Relaxed structures from a DFT study of the Si adatom on Si-terminated C54 TiSi2(111)

They can include metastable forms and reference structures, such as a clean host or a free molecule. Learned potentials proposed many of the starting structures, and made any amorphous part.

The clean face (11 Si and 4 Ti atoms), relaxed in r2SCAN with the first 6 atoms held:
15
Lattice="4.7573 0 0 1.2 4.7355 0 0 0 24" pbc="T T F"
Si 3.644 3.899 6.5
Si 3.577 1.396 6.779
Si 1.199 3.313 7.708
Ti 1.221 0.787 8.034
Ti 3.6 2.704 8.963
Si 3.623 0.179 9.289
Si 1.242 2.132 10.19
Si 2.392 4.37 10.484
Si 3.552 1.519 11.435
Ti 4.803 3.719 11.77
Ti 1.167 0.943 12.698
Si 2.452 3.142 12.899
Si 3.546 0.279 13.966
Si 4.7 2.618 14.331
Si 2.336 1.994 15.051

A slab (66 Si and 24 Ti atoms), relaxed in r2SCAN with the first 36 atoms held:
90
Lattice="7.1574 9.4709 0 -7.1147 9.4709 0 0 0 24" pbc="T T F"
Si -1.113 3.899 6.5
Si -4.671 8.634 6.5
Si 0.087 8.634 6.5
Si 4.844 8.634 6.5
Si -3.471 13.37 6.5
Si 1.287 13.37 6.5
Si 0.02 6.131 6.779
Si -3.537 10.867 6.779
Si 1.22 10.867 6.779
Si 5.977 10.867 6.779
Si -2.337 15.602 6.779
Si 2.42 15.602 6.779
Si 1.199 3.313 7.708
Si -2.359 8.048 7.708
Si 2.399 8.048 7.708
Si -1.159 12.784 7.708
Si 3.599 12.784 7.708
Si 0.041 17.519 7.708
Ti -2.336 5.523 8.034
Ti 2.421 5.523 8.034
Ti -5.893 10.258 8.034
Ti -1.136 10.258 8.034
Ti 3.621 10.258 8.034
Ti 0.064 14.994 8.034
Ti -1.157 2.704 8.963
Ti -4.715 7.44 8.963
Ti 0.043 7.44 8.963
Ti 4.8 7.44 8.963
Ti -3.515 12.175 8.963
Ti 1.243 12.175 8.963
Si 0.065 4.914 9.289
Si -3.492 9.65 9.289
Si 1.265 9.65 9.289
Si 6.023 9.65 9.289
Si -2.292 14.385 9.289
Si 2.465 14.385 9.289
Si 1.242 2.132 10.19
Si -2.315 6.868 10.19
Si 2.442 6.868 10.19
Si -1.115 11.603 10.19
Si 3.643 11.603 10.19
Si 0.085 16.339 10.19
Si -2.365 4.37 10.484
Si 2.392 4.37 10.484
Si -5.923 9.105 10.484
Si -1.165 9.105 10.484
Si 3.592 9.105 10.484
Si 0.035 13.841 10.484
Si -0.009 6.256 11.432
Si -3.566 10.991 11.432
Si 1.191 10.991 11.432
Si 5.949 10.991 11.432
Si -2.366 15.727 11.432
Si 2.391 15.727 11.432
Ti 0.045 3.719 11.77
Ti -3.512 8.455 11.77
Ti 1.245 8.455 11.77
Ti 6.003 8.455 11.77
Ti -2.312 13.19 11.77
Ti 2.445 13.19 11.77
Ti -2.393 5.681 12.696
Ti 2.364 5.681 12.696
Ti -5.951 10.416 12.696
Ti -1.193 10.416 12.696
Ti 3.564 10.416 12.696
Ti 0.007 15.152 12.696
Si -2.306 3.143 12.899
Si -5.864 7.878 12.899
Si -1.106 7.878 12.899
Si 3.651 7.878 12.899
Si -4.664 12.614 12.899
Si 0.094 12.614 12.899
Si -0.015 5.02 13.963
Si -3.573 9.755 13.963
Si 1.185 9.755 13.963
Si 5.942 9.755 13.963
Si -2.373 14.49 13.963
Si 2.385 14.49 13.963
Si -0.058 2.621 14.335
Si -3.616 7.357 14.335
Si 1.141 7.357 14.335
Si -2.416 12.092 14.335
Si 2.342 12.092 14.335
Si -1.216 16.828 14.335
Si -1.225 6.731 15.051
Si 3.532 6.731 15.051
Si -4.783 11.466 15.051
Si -0.025 11.466 15.051
Si 4.732 11.466 15.051
Si 1.175 16.202 15.051

A slab (67 Si and 24 Ti atoms), relaxed in r2SCAN with the first 36 atoms held:
91
Lattice="7.1574 9.4709 0 -7.1147 9.4709 0 0 0 24" pbc="T T F"
Si -1.113 3.899 6.5
Si -4.671 8.634 6.5
Si 0.087 8.634 6.5
Si 4.844 8.634 6.5
Si -3.471 13.37 6.5
Si 1.287 13.37 6.5
Si 0.02 6.131 6.779
Si -3.537 10.867 6.779
Si 1.22 10.867 6.779
Si 5.977 10.867 6.779
Si -2.337 15.602 6.779
Si 2.42 15.602 6.779
Si 1.199 3.313 7.708
Si -2.359 8.048 7.708
Si 2.399 8.048 7.708
Si -1.159 12.784 7.708
Si 3.599 12.784 7.708
Si 0.041 17.519 7.708
Ti -2.336 5.523 8.034
Ti 2.421 5.523 8.034
Ti -5.893 10.258 8.034
Ti -1.136 10.258 8.034
Ti 3.621 10.258 8.034
Ti 0.064 14.994 8.034
Ti -1.157 2.704 8.963
Ti -4.715 7.44 8.963
Ti 0.043 7.44 8.963
Ti 4.8 7.44 8.963
Ti -3.515 12.175 8.963
Ti 1.243 12.175 8.963
Si 0.065 4.914 9.289
Si -3.492 9.65 9.289
Si 1.265 9.65 9.289
Si 6.023 9.65 9.289
Si -2.292 14.385 9.289
Si 2.465 14.385 9.289
Si 1.245 2.138 10.206
Si -2.312 6.869 10.18
Si 2.444 6.869 10.185
Si -1.11 11.604 10.188
Si 3.646 11.606 10.19
Si 0.083 16.352 10.191
Si -2.362 4.381 10.471
Si 2.394 4.37 10.485
Si -5.927 9.118 10.504
Si -1.172 9.104 10.468
Si 3.587 9.1 10.473
Si 0.03 13.843 10.48
Si -0.013 6.259 11.423
Si 1.187 10.997 11.414
Si -2.362 15.72 11.426
Si 2.389 15.725 11.421
Si -3.561 10.985 11.451
Si 5.966 10.965 11.454
Ti -3.523 8.446 11.744
Ti 0.04 3.716 11.8
Ti 1.244 8.455 11.761
Ti 6.003 8.451 11.797
Ti -2.314 13.183 11.782
Ti 2.441 13.197 11.755
Ti -2.39 5.69 12.691
Ti 2.361 5.682 12.699
Ti -1.139 10.424 12.659
Ti 3.547 10.4 12.668
Ti 0.006 15.151 12.688
Ti -5.954 10.442 12.797
Si 4.816 12.579 12.828
Si -5.864 7.872 12.896
Si -1.115 7.901 12.89
Si 3.651 7.867 12.889
Si -4.675 12.626 12.906
Si 0.105 12.627 12.888
Si -3.336 9.692 13.92
Si 1.216 9.762 13.94
Si 2.379 14.491 13.945
Si 0.003 5.142 13.951
Si -2.38 14.491 13.955
Si 6.038 9.667 14.086
Si -3.645 7.351 14.299
Si 1.157 7.38 14.342
Si 2.351 12.096 14.303
Si -1.235 16.764 14.331
Si -0.319 2.857 14.355
Si -2.24 12.102 14.351
Si -1.255 6.803 15.047
Si -4.515 11.393 14.991
Si 4.616 11.402 14.989
Si 3.524 6.728 15.058
Si 0.041 11.459 15.065
Si 1.179 16.177 15.068
Si 0.511 1.138 15.73

A slab (67 Si and 24 Ti atoms), relaxed in r2SCAN with the first 36 atoms held:
91
Lattice="7.1574 9.4709 0 -7.1147 9.4709 0 0 0 24" pbc="T T F"
Si -1.113 3.899 6.5
Si -4.671 8.634 6.5
Si 0.087 8.634 6.5
Si 4.844 8.634 6.5
Si -3.471 13.37 6.5
Si 1.287 13.37 6.5
Si 0.02 6.131 6.779
Si -3.537 10.867 6.779
Si 1.22 10.867 6.779
Si 5.977 10.867 6.779
Si -2.337 15.602 6.779
Si 2.42 15.602 6.779
Si 1.199 3.313 7.708
Si -2.359 8.048 7.708
Si 2.399 8.048 7.708
Si -1.159 12.784 7.708
Si 3.599 12.784 7.708
Si 0.041 17.519 7.708
Ti -2.336 5.523 8.034
Ti 2.421 5.523 8.034
Ti -5.893 10.258 8.034
Ti -1.136 10.258 8.034
Ti 3.621 10.258 8.034
Ti 0.064 14.994 8.034
Ti -1.157 2.704 8.963
Ti -4.715 7.44 8.963
Ti 0.043 7.44 8.963
Ti 4.8 7.44 8.963
Ti -3.515 12.175 8.963
Ti 1.243 12.175 8.963
Si 0.065 4.914 9.289
Si -3.492 9.65 9.289
Si 1.265 9.65 9.289
Si 6.023 9.65 9.289
Si -2.292 14.385 9.289
Si 2.465 14.385 9.289
Si 1.237 2.159 10.183
Si -2.313 6.876 10.185
Si 2.436 6.881 10.208
Si -1.095 11.597 10.18
Si 3.641 11.599 10.184
Si 0.079 16.362 10.185
Si -2.371 4.375 10.437
Si 2.384 4.384 10.487
Si -5.927 9.125 10.49
Si -1.162 9.108 10.479
Si 3.59 9.11 10.495
Si 0.022 13.852 10.459
Si -3.478 10.939 11.382
Si 1.195 10.979 11.427
Si -2.364 15.715 11.444
Si 2.347 15.733 11.394
Si -1.105 1.49 11.484
Si 0.017 6.201 11.496
Ti -2.316 13.18 11.726
Ti 2.423 13.191 11.737
Ti 0.05 3.728 11.808
Ti -3.543 8.448 11.751
Ti 1.214 8.436 11.818
Ti 5.968 8.451 11.804
Ti -2.488 5.663 12.624
Ti -5.89 10.404 12.714
Ti -1.154 10.398 12.709
Ti 3.559 10.413 12.735
Si 4.778 12.589 12.69
Ti 0.047 15.168 12.659
Ti 2.415 5.672 12.793
Si -1.196 7.802 12.836
Si -4.605 12.569 12.759
Si -5.875 7.895 12.871
Si 3.621 7.879 12.892
Si 0.091 12.636 12.88
Si -2.058 14.405 13.926
Si 2.376 14.482 13.923
Si -3.443 9.708 13.956
Si 1.208 9.763 14.033
Si 6.144 9.917 13.988
Si -3.639 7.351 14.334
Si -2.419 12.073 14.305
Si 0.797 7.452 14.356
Si 2.336 12.104 14.355
Si -1.042 16.945 14.364
Si 1.135 3.999 14.482
Si -1.224 4.181 14.48
Si 3.871 6.646 14.946
Si -1.466 6.529 15.012
Si -4.672 11.465 15.007
Si -0.027 11.511 15.033
Si 4.702 11.554 15.003
Si 1.219 16.198 15.041
Si 1.833 5.91 15.77

A slab (67 Si and 24 Ti atoms), relaxed in r2SCAN with the first 36 atoms held:
91
Lattice="7.1574 9.4709 0 -7.1147 9.4709 0 0 0 24" pbc="T T F"
Si -1.113 3.899 6.5
Si -4.671 8.634 6.5
Si 0.087 8.634 6.5
Si 4.844 8.634 6.5
Si -3.471 13.37 6.5
Si 1.287 13.37 6.5
Si 0.02 6.131 6.779
Si -3.537 10.867 6.779
Si 1.22 10.867 6.779
Si 5.977 10.867 6.779
Si -2.337 15.602 6.779
Si 2.42 15.602 6.779
Si 1.199 3.313 7.708
Si -2.359 8.048 7.708
Si 2.399 8.048 7.708
Si -1.159 12.784 7.708
Si 3.599 12.784 7.708
Si 0.041 17.519 7.708
Ti -2.336 5.523 8.034
Ti 2.421 5.523 8.034
Ti -5.893 10.258 8.034
Ti -1.136 10.258 8.034
Ti 3.621 10.258 8.034
Ti 0.064 14.994 8.034
Ti -1.157 2.704 8.963
Ti -4.715 7.44 8.963
Ti 0.043 7.44 8.963
Ti 4.8 7.44 8.963
Ti -3.515 12.175 8.963
Ti 1.243 12.175 8.963
Si 0.065 4.914 9.289
Si -3.492 9.65 9.289
Si 1.265 9.65 9.289
Si 6.023 9.65 9.289
Si -2.292 14.385 9.289
Si 2.465 14.385 9.289
Si 1.242 2.13 10.203
Si -2.314 6.877 10.197
Si 2.444 6.867 10.195
Si -1.106 11.605 10.183
Si 3.646 11.605 10.19
Si 0.088 16.34 10.192
Si -2.374 4.378 10.479
Si 2.38 4.374 10.476
Si -5.923 9.101 10.497
Si -1.162 9.106 10.474
Si 3.591 9.101 10.485
Si 0.033 13.842 10.474
Si -0.01 6.252 11.426
Si -3.544 10.985 11.411
Si 1.2 10.997 11.423
Si 5.956 10.972 11.428
Si -2.36 15.719 11.423
Si 2.395 15.736 11.428
Ti 0.029 3.723 11.769
Ti 5.995 8.435 11.796
Ti -3.513 8.471 11.793
Ti 1.233 8.463 11.761
Ti -2.32 13.183 11.757
Ti 2.445 13.199 11.76
Ti -2.394 5.68 12.708
Ti 2.359 5.667 12.714
Ti -5.94 10.418 12.724
Ti -1.168 10.412 12.671
Ti 3.56 10.411 12.695
Ti 0.036 15.149 12.685
Si -2.33 3.129 12.866
Si -5.849 7.869 12.92
Si -1.111 7.871 12.881
Si 3.614 7.875 12.879
Si -4.674 12.638 12.892
Si 0.106 12.62 12.891
Si 1.214 9.8 13.95
Si -2.293 14.51 13.89
Si 0.08 4.988 14.032
Si 5.917 9.722 13.978
Si -3.467 9.796 14.008
Si 2.418 14.494 13.961
Si -0.151 2.582 14.236
Si -3.602 7.387 14.347
Si 1.094 7.441 14.291
Si -2.311 12.088 14.269
Si 2.362 12.11 14.324
Si -1.125 16.784 14.384
Si -1.189 6.732 15.043
Si 3.479 6.692 15.086
Si -4.808 11.477 15.078
Si 0.003 11.497 15.064
Si 4.739 11.463 15.066
Si 1.22 16.181 15.086
Si 2.21 4.541 15.213

A slab (67 Si and 24 Ti atoms), relaxed in r2SCAN with the first 36 atoms held:
91
Lattice="7.1574 9.4709 0 -7.1147 9.4709 0 0 0 24" pbc="T T F"
Si -1.113 3.899 6.5
Si -4.671 8.634 6.5
Si 0.087 8.634 6.5
Si 4.844 8.634 6.5
Si -3.471 13.37 6.5
Si 1.287 13.37 6.5
Si 0.02 6.131 6.779
Si -3.537 10.867 6.779
Si 1.22 10.867 6.779
Si 5.977 10.867 6.779
Si -2.337 15.602 6.779
Si 2.42 15.602 6.779
Si 1.199 3.313 7.708
Si -2.359 8.048 7.708
Si 2.399 8.048 7.708
Si -1.159 12.784 7.708
Si 3.599 12.784 7.708
Si 0.041 17.519 7.708
Ti -2.336 5.523 8.034
Ti 2.421 5.523 8.034
Ti -5.893 10.258 8.034
Ti -1.136 10.258 8.034
Ti 3.621 10.258 8.034
Ti 0.064 14.994 8.034
Ti -1.157 2.704 8.963
Ti -4.715 7.44 8.963
Ti 0.043 7.44 8.963
Ti 4.8 7.44 8.963
Ti -3.515 12.175 8.963
Ti 1.243 12.175 8.963
Si 0.065 4.914 9.289
Si -3.492 9.65 9.289
Si 1.265 9.65 9.289
Si 6.023 9.65 9.289
Si -2.292 14.385 9.289
Si 2.465 14.385 9.289
Si 1.255 2.156 10.216
Si -2.321 6.898 10.216
Si 2.445 6.876 10.198
Si -1.081 11.616 10.18
Si 3.648 11.608 10.191
Si 0.091 16.34 10.191
Si -2.364 4.36 10.463
Si 2.381 4.393 10.476
Si -5.931 9.127 10.497
Si -1.151 9.105 10.488
Si 3.582 9.111 10.47
Si 0.034 13.855 10.473
Si -3.432 10.968 11.294
Si -0.007 6.276 11.422
Si 1.215 11.01 11.407
Si 5.954 10.986 11.432
Si -2.38 15.72 11.421
Si 2.435 15.749 11.435
Ti 5.974 8.449 11.746
Ti 1.246 8.48 11.749
Ti -2.295 13.185 11.793
Ti 2.451 13.225 11.77
Ti 0.051 3.725 11.86
Ti -3.506 8.505 11.906
Ti -2.372 5.649 12.629
Ti -1.118 10.426 12.671
Ti 3.555 10.419 12.681
Si -4.609 12.554 12.717
Ti 0 15.156 12.692
Ti 2.336 5.648 12.755
Ti -5.975 10.398 12.771
Si 1.196 17.336 12.807
Si -2.357 3.137 12.876
Si -1.091 7.901 12.943
Si 3.626 7.864 12.904
Si 0.134 12.624 12.898
Si -3.528 10.472 13.753
Si -0.055 5.261 13.909
Si 1.272 9.794 13.921
Si -2.389 14.521 13.936
Si 5.88 9.678 13.959
Si 2.467 14.575 13.972
Si -0.418 2.485 14.238
Si -3.281 7.228 14.274
Si 1.212 7.451 14.301
Si 2.365 12.176 14.288
Si -1.277 16.792 14.29
Si -2.076 12.204 14.441
Si 1.482 3.683 14.806
Si -4.939 8.764 14.815
Si 3.557 6.744 15.126
Si 4.616 11.338 15.127
Si 0.135 11.466 15.107
Si 0.971 16.082 15.115
Si -1.085 6.88 15.224

A slab (67 Si and 24 Ti atoms), relaxed in r2SCAN with the first 36 atoms held:
91
Lattice="7.1574 9.4709 0 -7.1147 9.4709 0 0 0 24" pbc="T T F"
Si -1.113 3.899 6.5
Si -4.671 8.634 6.5
Si 0.087 8.634 6.5
Si 4.844 8.634 6.5
Si -3.471 13.37 6.5
Si 1.287 13.37 6.5
Si 0.02 6.131 6.779
Si -3.537 10.867 6.779
Si 1.22 10.867 6.779
Si 5.977 10.867 6.779
Si -2.337 15.602 6.779
Si 2.42 15.602 6.779
Si 1.199 3.313 7.708
Si -2.359 8.048 7.708
Si 2.399 8.048 7.708
Si -1.159 12.784 7.708
Si 3.599 12.784 7.708
Si 0.041 17.519 7.708
Ti -2.336 5.523 8.034
Ti 2.421 5.523 8.034
Ti -5.893 10.258 8.034
Ti -1.136 10.258 8.034
Ti 3.621 10.258 8.034
Ti 0.064 14.994 8.034
Ti -1.157 2.704 8.963
Ti -4.715 7.44 8.963
Ti 0.043 7.44 8.963
Ti 4.8 7.44 8.963
Ti -3.515 12.175 8.963
Ti 1.243 12.175 8.963
Si 0.065 4.914 9.289
Si -3.492 9.65 9.289
Si 1.265 9.65 9.289
Si 6.023 9.65 9.289
Si -2.292 14.385 9.289
Si 2.465 14.385 9.289
Si 1.245 2.159 10.191
Si -2.307 6.871 10.185
Si 2.447 6.88 10.194
Si -1.107 11.607 10.198
Si 3.643 11.59 10.185
Si 0.084 16.36 10.2
Si -2.38 4.371 10.427
Si 2.378 4.383 10.439
Si -5.91 9.121 10.495
Si -1.16 9.098 10.502
Si 3.599 9.103 10.499
Si 0.024 13.858 10.487
Si -3.492 10.935 11.408
Si 1.182 10.966 11.436
Si -2.349 15.739 11.419
Si 2.369 15.719 11.414
Si -1.108 1.493 11.504
Si 0 6.237 11.452
Ti 2.412 13.173 11.735
Ti 0.017 3.751 11.778
Ti -3.525 8.428 11.777
Ti 1.244 8.441 11.808
Ti 6.021 8.474 11.827
Ti -2.325 13.189 11.794
Ti -2.446 5.648 12.609
Ti 2.425 5.707 12.646
Ti -5.885 10.409 12.716
Ti -1.184 10.379 12.739
Ti 3.54 10.408 12.72
Si -4.677 12.616 12.688
Si 4.754 12.581 12.68
Ti 0.003 15.167 12.732
Si -1.15 7.817 12.888
Si -5.841 7.891 12.925
Si 3.677 7.873 12.924
Si 0.092 12.607 12.885
Si 2.389 14.455 13.926
Si -3.571 9.645 14.024
Si 1.175 9.689 14.045
Si -2.324 14.494 13.979
Si 6.244 9.821 14.136
Si 1.094 4.321 14.313
Si -3.605 7.247 14.323
Si -1.283 16.9 14.323
Si 1.131 7.268 14.372
Si -2.474 12.042 14.352
Si 2.352 12.075 14.361
Si -1.226 4.189 14.454
Si -1.331 6.552 14.997
Si -0.028 11.488 15.032
Si 4.75 11.556 14.989
Si -4.824 11.844 15.009
Si 3.581 6.722 15.097
Si 1.212 16.174 15.079
Si -5.734 9.712 15.298

A slab (67 Si and 24 Ti atoms), relaxed in r2SCAN with the first 36 atoms held:
91
Lattice="7.1574 9.4709 0 -7.1147 9.4709 0 0 0 24" pbc="T T F"
Si -1.113 3.899 6.5
Si -4.671 8.634 6.5
Si 0.087 8.634 6.5
Si 4.844 8.634 6.5
Si -3.471 13.37 6.5
Si 1.287 13.37 6.5
Si 0.02 6.131 6.779
Si -3.537 10.867 6.779
Si 1.22 10.867 6.779
Si 5.977 10.867 6.779
Si -2.337 15.602 6.779
Si 2.42 15.602 6.779
Si 1.199 3.313 7.708
Si -2.359 8.048 7.708
Si 2.399 8.048 7.708
Si -1.159 12.784 7.708
Si 3.599 12.784 7.708
Si 0.041 17.519 7.708
Ti -2.336 5.523 8.034
Ti 2.421 5.523 8.034
Ti -5.893 10.258 8.034
Ti -1.136 10.258 8.034
Ti 3.621 10.258 8.034
Ti 0.064 14.994 8.034
Ti -1.157 2.704 8.963
Ti -4.715 7.44 8.963
Ti 0.043 7.44 8.963
Ti 4.8 7.44 8.963
Ti -3.515 12.175 8.963
Ti 1.243 12.175 8.963
Si 0.065 4.914 9.289
Si -3.492 9.65 9.289
Si 1.265 9.65 9.289
Si 6.023 9.65 9.289
Si -2.292 14.385 9.289
Si 2.465 14.385 9.289
Si 1.249 2.139 10.187
Si -2.312 6.865 10.203
Si 2.448 6.866 10.191
Si -1.116 11.606 10.186
Si 3.64 11.604 10.199
Si 0.09 16.342 10.194
Si -2.372 4.379 10.489
Si 2.394 4.372 10.476
Si -5.924 9.108 10.481
Si -1.168 9.106 10.484
Si 3.591 9.103 10.481
Si 0.027 13.845 10.478
Si -0.008 6.261 11.407
Si -3.56 10.995 11.416
Si 1.181 10.986 11.422
Si 5.953 10.987 11.422
Si -2.356 15.733 11.427
Si 2.399 15.727 11.435
Ti 0.044 3.711 11.776
Ti 1.247 8.449 11.775
Ti -3.519 8.463 11.776
Ti 6.009 8.463 11.78
Ti -2.309 13.197 11.764
Ti 2.428 13.192 11.765
Ti 2.395 5.687 12.686
Ti -5.947 10.424 12.683
Ti -1.215 10.42 12.696
Ti 3.553 10.42 12.694
Ti 0.01 15.154 12.697
Ti -2.383 5.651 12.755
Si -2.349 3.142 12.91
Si -5.856 7.877 12.904
Si -1.118 7.889 12.893
Si 3.668 7.881 12.901
Si -4.636 12.619 12.884
Si 0.073 12.607 12.877
Si 0.06 5.16 13.816
Si 1.158 9.763 13.932
Si -3.571 9.77 13.976
Si 6.007 9.769 13.984
Si -2.345 14.497 13.962
Si 2.435 14.47 13.993
Si -0.004 2.643 14.26
Si -3.642 7.379 14.317
Si -2.414 12.111 14.325
Si 2.24 12.084 14.275
Si -1.198 16.84 14.338
Si 1.217 7.378 14.363
Si 3.564 6.728 15.065
Si -1.21 6.794 15.096
Si 4.542 11.288 15.061
Si -4.768 11.508 15.057
Si -0.044 11.454 15.06
Si 1.19 16.183 15.058
Si -1.819 4.149 15.313

A slab (67 Si and 24 Ti atoms), relaxed in r2SCAN with the first 36 atoms held:
91
Lattice="7.1574 9.4709 0 -7.1147 9.4709 0 0 0 24" pbc="T T F"
Si -1.113 3.899 6.5
Si -4.671 8.634 6.5
Si 0.087 8.634 6.5
Si 4.844 8.634 6.5
Si -3.471 13.37 6.5
Si 1.287 13.37 6.5
Si 0.02 6.131 6.779
Si -3.537 10.867 6.779
Si 1.22 10.867 6.779
Si 5.977 10.867 6.779
Si -2.337 15.602 6.779
Si 2.42 15.602 6.779
Si 1.199 3.313 7.708
Si -2.359 8.048 7.708
Si 2.399 8.048 7.708
Si -1.159 12.784 7.708
Si 3.599 12.784 7.708
Si 0.041 17.519 7.708
Ti -2.336 5.523 8.034
Ti 2.421 5.523 8.034
Ti -5.893 10.258 8.034
Ti -1.136 10.258 8.034
Ti 3.621 10.258 8.034
Ti 0.064 14.994 8.034
Ti -1.157 2.704 8.963
Ti -4.715 7.44 8.963
Ti 0.043 7.44 8.963
Ti 4.8 7.44 8.963
Ti -3.515 12.175 8.963
Ti 1.243 12.175 8.963
Si 0.065 4.914 9.289
Si -3.492 9.65 9.289
Si 1.265 9.65 9.289
Si 6.023 9.65 9.289
Si -2.292 14.385 9.289
Si 2.465 14.385 9.289
Si 1.243 2.16 10.189
Si -2.302 6.887 10.191
Si 2.429 6.876 10.205
Si -1.104 11.594 10.195
Si 3.637 11.601 10.172
Si 0.082 16.352 10.178
Si -2.368 4.385 10.432
Si 2.39 4.378 10.475
Si -5.919 9.123 10.491
Si -1.153 9.094 10.508
Si 3.593 9.11 10.486
Si 0.023 13.85 10.465
Si -3.483 10.935 11.395
Si 1.19 10.976 11.429
Si -2.355 15.72 11.411
Si 2.335 15.733 11.399
Si -1.084 1.492 11.478
Si -0.007 6.235 11.517
Ti 2.41 13.191 11.727
Ti 0.046 3.743 11.826
Ti -3.526 8.43 11.788
Ti 1.246 8.437 11.842
Ti 5.993 8.463 11.756
Ti -2.317 13.191 11.757
Ti -2.505 5.67 12.645
Si 4.745 12.57 12.627
Ti 2.419 5.666 12.703
Ti -5.875 10.388 12.711
Ti -1.162 10.391 12.738
Ti 3.563 10.396 12.71
Ti -0.012 15.167 12.672
Si -4.629 12.577 12.768
Si -5.893 7.875 12.875
Si 3.7 7.852 12.888
Si 0.088 12.632 12.892
Si -1.153 7.839 12.96
Si -2.265 14.507 13.931
Si 2.301 14.479 13.902
Si -3.416 9.703 14.001
Si 1.186 9.812 14.002
Si 6.154 9.897 13.966
Si -2.458 12.092 14.311
Si 2.346 12.092 14.332
Si -1.179 16.948 14.284
Si -1.218 4.125 14.364
Si -3.721 7.34 14.384
Si 1.113 4.139 14.511
Si 1.544 7.508 14.45
Si -4.753 11.5 14.947
Si 4.709 11.546 14.945
Si -1.509 6.495 14.952
Si 1.14 16.182 15.046
Si 3.78 6.761 15.124
Si -0.029 11.543 15.062
Si 0.582 6.035 16.025

A slab (67 Si and 24 Ti atoms), relaxed in r2SCAN with the first 36 atoms held:
91
Lattice="7.1574 9.4709 0 -7.1147 9.4709 0 0 0 24" pbc="T T F"
Si -1.113 3.899 6.5
Si -4.671 8.634 6.5
Si 0.087 8.634 6.5
Si 4.844 8.634 6.5
Si -3.471 13.37 6.5
Si 1.287 13.37 6.5
Si 0.02 6.131 6.779
Si -3.537 10.867 6.779
Si 1.22 10.867 6.779
Si 5.977 10.867 6.779
Si -2.337 15.602 6.779
Si 2.42 15.602 6.779
Si 1.199 3.313 7.708
Si -2.359 8.048 7.708
Si 2.399 8.048 7.708
Si -1.159 12.784 7.708
Si 3.599 12.784 7.708
Si 0.041 17.519 7.708
Ti -2.336 5.523 8.034
Ti 2.421 5.523 8.034
Ti -5.893 10.258 8.034
Ti -1.136 10.258 8.034
Ti 3.621 10.258 8.034
Ti 0.064 14.994 8.034
Ti -1.157 2.704 8.963
Ti -4.715 7.44 8.963
Ti 0.043 7.44 8.963
Ti 4.8 7.44 8.963
Ti -3.515 12.175 8.963
Ti 1.243 12.175 8.963
Si 0.065 4.914 9.289
Si -3.492 9.65 9.289
Si 1.265 9.65 9.289
Si 6.023 9.65 9.289
Si -2.292 14.385 9.289
Si 2.465 14.385 9.289
Si 1.251 2.134 10.183
Si -2.314 6.867 10.195
Si 2.445 6.869 10.192
Si -1.112 11.605 10.19
Si 3.642 11.6 10.203
Si 0.085 16.348 10.197
Si -2.377 4.374 10.476
Si 2.39 4.371 10.475
Si -5.919 9.106 10.474
Si -1.167 9.101 10.485
Si 3.591 9.101 10.497
Si 0.026 13.849 10.479
Si -0.002 6.248 11.423
Si -3.557 10.996 11.423
Si 1.198 10.972 11.428
Si 5.97 10.985 11.411
Si -2.362 15.736 11.428
Si 2.39 15.723 11.426
Ti 0.038 3.712 11.757
Ti 1.238 8.435 11.796
Ti -3.524 8.463 11.761
Ti 6.002 8.471 11.793
Ti -2.312 13.199 11.76
Ti 2.429 13.193 11.769
Ti -2.398 5.667 12.715
Ti 2.393 5.678 12.685
Ti -5.926 10.411 12.671
Ti -1.198 10.41 12.696
Ti 3.574 10.417 12.723
Ti 0.007 15.151 12.708
Si -2.318 3.167 12.893
Si -5.868 7.87 12.882
Si -1.143 7.875 12.879
Si 3.665 7.869 12.92
Si -4.652 12.62 12.892
Si 0.07 12.6 12.866
Si 0.064 5.039 13.891
Si 1.159 9.722 13.978
Si -3.543 9.799 13.95
Si 6.046 9.797 14.009
Si -2.339 14.495 13.961
Si 2.48 14.458 14.031
Si 2.25 12.051 14.236
Si 0.049 2.617 14.269
Si -3.663 7.44 14.291
Si -2.396 12.11 14.324
Si -1.202 16.858 14.348
Si 1.232 7.313 14.384
Si 1.211 16.203 15.044
Si -1.278 6.691 15.087
Si 3.577 6.71 15.086
Si -4.753 11.496 15.065
Si -0.019 11.463 15.066
Si 4.702 11.476 15.079
Si -2.548 4.54 15.213
